Relaxed surfaces of PtMg7V16O48 (P-1)

Miller indices refer to the conventional cell with roughly a = 9.7 Å, b = 9.7 Å, c = 9.3 Å, alpha = 105.0°, beta = 105.0°, gamma = 90.8°. A slab's termination, or an adsorbate's site, needn't be the most stable one. Unless it was free, the lattice is the bulk crystal's, which may come from another functional.

A (001) slab (14 Mg, 96 O, 2 Pt and 32 V atoms), relaxed in r2SCAN:
144
Lattice="9.612 0 0 0.2194 9.7485 0 0 0 32.0761" pbc="T T F"
O 7.928 4.086 7.392
O 3.262 8.989 7.603
O 1.128 6.355 7.68
O 5.704 1.397 7.878
Mg 9.252 2.851 8.142
Mg 4.422 7.585 8.246
O 1.492 3.143 8.518
O 8.606 1.092 8.645
O 4.029 5.759 8.588
O 8.283 6.389 8.748
O 6.156 8.245 8.716
V 7.55 4.715 8.88
O 1.051 8.69 8.939
V 0.412 6.959 8.959
V 2.739 9.43 9.11
V 5.215 2.026 9.242
O 6.005 3.696 9.156
O 3.513 1.2 9.29
V 9.197 0.238 9.918
V 2.185 2.599 9.917
O 3.834 3.381 9.939
O 8.674 3.95 9.85
V 4.64 5.017 9.933
O 1.315 0.935 10.021
O 6.317 5.849 9.962
V 6.997 7.585 9.971
O 8.598 8.384 10.042
O 3.531 8.345 10.138
O 1.092 6.214 10.326
O 5.936 1.182 10.592
O 1.461 3.313 11.216
O 8.6 0.94 11.341
O 3.941 5.695 11.271
O 6.291 8.102 11.38
Mg 0.114 4.788 11.528
Mg 2.49 7.084 11.65
Pt 7.23 2.285 11.691
Mg 4.989 9.552 11.815
O 8.282 6.126 12.008
O 3.333 1.179 12.11
O 5.849 3.623 12.061
O 1.141 8.57 12.074
O 8.583 3.291 12.805
O 1.447 5.699 12.931
O 3.932 8.067 13.002
O 5.915 0.624 13.295
O 5.937 5.978 13.347
O 0.989 1.162 13.379
V 2.665 1.9 13.439
O 3.455 3.558 13.36
V 5.128 4.333 13.418
V 7.595 6.782 13.363
O 8.363 8.465 13.377
V 0.417 9.237 13.401
V 9.236 2.524 14.205
O 8.458 0.889 14.287
O 1.308 3.287 14.29
V 2.115 4.943 14.259
O 3.802 5.667 14.321
V 4.61 7.332 14.352
O 6.277 8.05 14.453
V 7.039 9.734 14.49
O 5.804 3.593 14.735
O 8.321 6.06 14.678
O 1.121 8.52 14.734
O 3.354 1.18 14.781
O 8.568 3.249 15.523
O 1.457 5.637 15.6
O 3.892 8.022 15.687
O 6.223 0.718 15.865
Mg 7.227 4.687 16.004
Mg 9.699 7.076 16.013
Mg 4.779 2.122 16.072
Mg 2.527 9.482 16.063
O 5.784 6.091 16.211
O 8.334 8.536 16.389
O 0.938 1.172 16.476
O 3.439 3.56 16.553
O 6.203 3.216 17.341
O 8.653 5.629 17.295
O 1.494 8.037 17.342
O 3.686 0.749 17.398
V 5.187 6.823 17.587
O 5.949 8.508 17.623
V 7.617 9.225 17.724
O 8.204 1.141 17.755
V 0.28 1.866 17.817
O 1.086 3.522 17.786
O 3.548 5.92 17.789
V 2.771 4.285 17.871
V 9.342 4.909 18.637
V 4.412 0.027 18.713
O 6.069 0.83 18.729
V 6.879 2.476 18.658
O 8.552 3.251 18.716
O 1.405 5.647 18.697
V 2.197 7.321 18.675
O 3.863 8.092 18.699
O 6.092 6.185 18.781
O 0.948 1.109 19.146
O 8.294 8.49 19.074
O 3.424 3.518 19.271
O 6.158 3.186 20.015
O 8.674 5.63 19.966
O 1.473 7.987 20.002
O 3.725 0.683 20.069
Mg 7.237 7.005 20.261
Pt 4.777 4.523 20.385
Mg 9.736 9.473 20.426
Mg 2.281 2.021 20.548
O 3.406 5.869 20.735
O 5.935 8.455 20.696
O 8.066 1.114 20.805
O 0.934 3.495 20.86
O 6.07 5.627 21.485
O 1.303 0.595 21.75
O 8.695 8.213 21.938
O 3.628 8.173 22.035
O 5.689 0.96 22.114
V 7.367 1.792 22.144
O 8.173 3.428 22.137
O 1.079 5.873 22.055
V 5.229 8.973 22.105
O 3.333 2.859 22.226
V 0.21 4.21 22.159
V 2.809 6.571 22.158
V 6.791 4.783 22.835
O 8.493 5.609 22.786
O 6.002 3.113 22.92
V 9.487 7.127 22.966
O 1.563 7.867 23.137
V 2.202 9.598 23.117
V 4.456 2.094 23.196
O 3.724 0.42 23.329
O 3.401 5.717 23.431
O 6.071 8.313 23.36
O 7.978 1.05 23.488
O 0.903 3.666 23.558
Mg 7.804 8.972 23.83
Mg 2.755 3.958 23.934
O 6.303 5.412 24.198
O 1.266 0.454 24.396
O 8.965 7.569 24.473
O 4.079 2.722 24.684

A (1-10) slab (14 Mg, 96 O, 2 Pt and 32 V atoms), relaxed in r2SCAN with the first 54 atoms held:
144
Lattice="9.346 0 0 4.7851 12.6632 0 0 0 28.5649" pbc="T T F"
O 8.275 0.638 12.508
O 5.781 1.596 12.499
V 7.381 2.054 12.509
O 9.025 3.453 12.512
O 6.246 4.325 12.536
O 10.84 6.809 12.485
O 8.312 7.794 12.546
V 9.895 8.243 12.498
O 11.362 9.738 12.526
O 5.969 11.794 12.545
Mg 9.546 12.498 12.543
O 2.984 2.567 12.59
V 4.632 3.911 12.645
Mg 7.172 6.122 12.589
O 5.341 8.896 12.586
V 6.856 10.378 12.58
O 8.452 10.792 12.557
O 3.858 5.331 12.88
O 7.564 2.671 14.208
O 13.16 10.757 14.239
Mg 4.813 12.519 14.201
O 3.625 0.493 14.27
O 1.161 1.528 14.267
V 2.767 1.921 14.307
V 9.217 3.999 14.258
O 10.823 4.392 14.298
O 8.359 5.428 14.295
O 6.096 6.851 14.293
O 3.609 7.826 14.325
V 5.2 8.263 14.309
O 10.091 8.806 14.254
O 6.677 9.778 14.31
V 11.569 10.321 14.256
O 10.673 11.733 14.272
O 4.42 3.249 14.357
Mg 2.61 6.065 14.364
O 8.126 0.589 15.685
V 7.352 2.009 15.92
O 5.738 1.595 16.029
O 9 3.354 15.975
Mg 7.222 6.085 16.022
O 10.8 6.789 16.02
O 8.317 7.792 16.008
V 9.913 8.206 15.985
O 5.407 8.845 16.039
O 11.428 9.688 15.979
O 8.457 10.789 16.019
Mg 9.597 12.462 15.976
O 2.959 2.467 16.053
V 4.603 3.867 16.056
O 6.202 4.325 16.066
O 3.708 5.282 16.057
V 6.873 10.341 16.067
O 5.929 11.774 16.08
O 10.498 4.783 6.928
O 3.641 7.871 6.9
O 6.302 9.632 7.211
O 8.019 2.683 7.331
Mg 11.545 6.494 7.457
V 5.14 8.253 7.541
V 9.088 4.124 7.618
O 5.913 6.847 7.793
O 8.145 5.412 7.947
O 10.322 7.951 8.072
O 5.108 3.957 8.18
O 8.527 10.698 8.726
O 6.072 1.178 8.8
V 7.579 1.875 8.935
V 6.792 10.185 8.882
O 3.145 5.662 9.022
V 9.551 9.035 9.037
O 2.836 2.633 9.099
O 7.971 8.36 9.13
O 10.966 10.394 9.079
O 8.57 0.617 9.185
O 9.443 3.464 9.193
V 3.898 4.042 9.199
O 5.118 8.963 9.176
O 6.098 11.607 9.164
Mg 7.248 6.51 9.267
Mg 9.79 12.258 9.365
O 3.739 0.552 10.744
O 7.616 2.65 10.685
O 10.07 8.857 10.747
V 2.814 1.959 10.802
O 4.359 3.566 10.827
O 8.247 5.494 10.814
Pt 2.399 6.251 10.788
O 3.477 7.89 10.816
O 6.634 9.755 10.85
V 11.542 10.435 10.774
O 13.161 10.749 10.777
Mg 4.931 12.458 10.792
O 1.256 1.488 10.91
V 9.171 4.097 10.855
O 5.992 6.913 10.869
V 5.111 8.334 10.906
O 10.79 4.583 10.968
O 10.778 11.885 11.119
O 5.99 6.698 17.445
O 1.194 1.338 17.597
V 2.813 1.823 17.71
O 7.625 2.355 17.738
O 10.728 4.432 17.655
O 10.135 8.829 17.715
V 11.657 10.25 17.659
O 13.292 10.693 17.749
O 10.777 11.671 17.695
O 3.737 0.427 17.751
V 9.17 3.961 17.763
O 8.244 5.369 17.821
Mg 2.492 6.126 17.772
O 3.608 7.835 17.788
V 5.226 8.149 17.791
O 6.699 9.727 17.818
Pt 5.024 12.332 17.777
O 4.368 3.271 17.88
Mg 6.979 6.326 19.2
Mg 9.521 12.074 19.298
V 8.086 1.879 19.366
O 2.54 2.456 19.372
O 3.414 5.303 19.38
O 10.671 6.977 19.401
O 11.651 9.621 19.389
O 8.798 10.223 19.435
O 8.838 0.258 19.543
O 9.147 3.287 19.466
O 5.803 8.19 19.486
V 7.218 9.548 19.528
V 4.404 4.045 19.63
V 9.977 8.398 19.683
O 5.912 4.742 19.765
O 8.242 7.886 19.839
O 6.875 1.964 20.385
O 6.446 10.632 20.493
O 3.838 0.508 20.618
O 10.856 11.737 20.772
V 2.895 1.796 20.947
V 11.629 10.331 21.024
Mg 5.224 12.089 21.108
O 3.965 3.237 21.233
O 10.467 8.952 21.354
O 1.485 1.138 21.637
O 13.128 10.713 21.664
